Relaxed structures from a DFT study of gaseous Nb(O)H; name: hydridooxoniobium

They can include metastable forms and fragments. An ion may have rearranged or come apart. Learned potentials proposed many of the starting structures.

The neutral form of Nb(O)H (1 H, 1 Nb and 1 O atoms, triplet), relaxed in ωB97X-D3(BJ):
3
pbc="F F F"
Nb -0.047 0.555 -0.404
O -0.619 0.489 1.168
H 0.666 -1.045 -0.764

The cation of Nb(O)H (1 H, 1 Nb and 1 O atoms, charge +1, doublet), relaxed in ωB97X-D3(BJ):
3
pbc="F F F"
Nb -0.045 0.543 -0.466
O -0.593 0.489 1.072
H 0.637 -1.033 -0.606

The anion of Nb(O)H (1 H, 1 Nb and 1 O atoms, charge -1, quartet), relaxed in ωB97X-D3(BJ):
3
pbc="F F F"
Nb -0.065 0.496 -0.352
O -0.68 0.649 1.246
H 0.745 -1.145 -0.894
